Relaxed structures from a DFT study of the reaction As (adatom) + Si (top layer) → As (top layer) + Si (adatom) (incorporation of an adatom) on clean Si(001)-2×1, strained by −3.0% in its plane

They can include metastable forms and reference structures, such as a clean host or a free molecule. Learned potentials proposed many of the starting structures, and made any amorphous part.

A slab (AsH32Si112, net moment 1 μB), relaxed in r2SCAN+rVV10 with the first 64 atoms held:
145
Lattice="14.9135 0 0 0 14.9135 0 0 0 25" pbc="T T F"
H 1.864 0.753 6
H 5.593 0.753 6
H 9.321 0.753 6
H 13.049 0.753 6
H 1.864 2.975 6
H 5.593 2.975 6
H 9.321 2.975 6
H 13.049 2.975 6
H 1.864 4.482 6
H 5.593 4.482 6
H 9.321 4.482 6
H 13.049 4.482 6
H 1.864 6.704 6
H 5.593 6.704 6
H 9.321 6.704 6
H 13.049 6.704 6
H 1.864 8.21 6
H 5.593 8.21 6
H 9.321 8.21 6
H 13.049 8.21 6
H 1.864 10.432 6
H 5.593 10.432 6
H 9.321 10.432 6
H 13.049 10.432 6
H 1.864 11.938 6
H 5.593 11.938 6
H 9.321 11.938 6
H 13.049 11.938 6
H 1.864 14.16 6
H 5.593 14.16 6
H 9.321 14.16 6
H 13.049 14.16 6
Si 1.864 1.864 6.993
Si 5.593 1.864 6.993
Si 9.321 1.864 6.993
Si 13.049 1.864 6.993
Si 1.864 5.593 6.993
Si 5.593 5.593 6.993
Si 9.321 5.593 6.993
Si 13.049 5.593 6.993
Si 1.864 9.321 6.993
Si 5.593 9.321 6.993
Si 9.321 9.321 6.993
Si 13.049 9.321 6.993
Si 1.864 13.049 6.993
Si 5.593 13.049 6.993
Si 9.321 13.049 6.993
Si 13.049 13.049 6.993
Si 0 1.864 8.38
Si 3.728 1.864 8.38
Si 7.457 1.864 8.38
Si 11.185 1.864 8.38
Si 0 5.593 8.38
Si 3.728 5.593 8.38
Si 7.457 5.593 8.38
Si 11.185 5.593 8.38
Si 0 9.321 8.38
Si 3.728 9.321 8.38
Si 7.457 9.321 8.38
Si 11.185 9.321 8.38
Si 0 13.049 8.38
Si 3.728 13.049 8.38
Si 7.457 13.049 8.38
Si 11.185 13.049 8.38
Si 7.459 3.717 9.742
Si 7.41 7.466 9.75
Si 3.75 0.005 9.775
Si 7.396 0 9.772
Si 14.868 0.006 9.782
Si 3.778 3.729 9.765
Si 11.241 3.727 9.767
Si 14.892 3.726 9.767
Si 3.733 7.455 9.768
Si 11.209 7.459 9.751
Si 14.847 7.458 9.772
Si 3.782 11.183 9.78
Si 7.419 11.181 9.776
Si 11.24 11.187 9.772
Si 14.905 11.183 9.78
Si 11.203 14.912 9.763
Si 9.308 7.457 11.042
Si 1.858 0.022 11.1
Si 9.339 3.726 11.069
Si 1.88 3.751 11.077
Si 1.829 7.479 11.082
Si 1.894 11.168 11.103
Si 9.33 11.186 11.064
Si 9.3 14.908 11.066
Si 5.643 3.688 11.187
Si 13.07 3.733 11.24
Si 5.581 7.489 11.2
Si 13.007 7.476 11.239
Si 13.074 11.188 11.245
Si 13.02 14.908 11.239
Si 5.604 11.156 11.276
Si 5.566 14.9 11.258
Si 9.331 1.859 12.425
Si 1.779 5.608 12.445
Si 9.33 5.603 12.405
Si 9.353 9.312 12.401
Si 9.322 13.046 12.433
Si 1.877 13.057 12.444
Si 1.902 1.912 12.472
Si 5.657 5.582 12.524
Si 1.894 9.307 12.49
Si 12.988 5.605 12.65
Si 5.624 1.866 12.675
Si 13.035 1.86 12.659
Si 5.543 9.283 12.728
Si 13.039 9.334 12.681
Si 5.596 13.033 12.692
Si 13.056 13.053 12.68
Si 3.705 5.574 13.748
Si 7.538 5.672 13.917
Si 7.567 9.228 13.912
Si 7.566 1.741 13.982
Si 0.07 1.752 13.964
Si 3.704 1.967 14.026
Si 11.097 1.978 13.981
Si 11.05 5.511 13.964
Si 14.897 5.805 13.975
Si 0.073 9.211 13.978
Si 11.071 9.411 13.965
Si 3.651 12.898 14.004
Si 11.102 12.936 13.979
Si 0.097 13.169 13.983
Si 7.551 13.155 13.99
Si 3.604 9.271 14.093
Si 8.472 3.721 14.731
Si 0.791 3.799 14.68
Si 0.988 11.179 14.737
Si 8.484 11.185 14.74
Si 10.196 14.912 14.725
Si 2.764 14.89 14.757
Si 10.469 7.462 15.074
Si 2.818 7.321 15.212
Si 3.057 3.856 15.295
As 8.042 7.45 15.427
Si 0.55 0.016 15.502
Si 10.673 3.745 15.493
Si 0.443 7.485 15.545
Si 3.185 11.136 15.514
Si 10.683 11.174 15.495
Si 7.993 14.908 15.523
Si 4.311 5.727 16.056
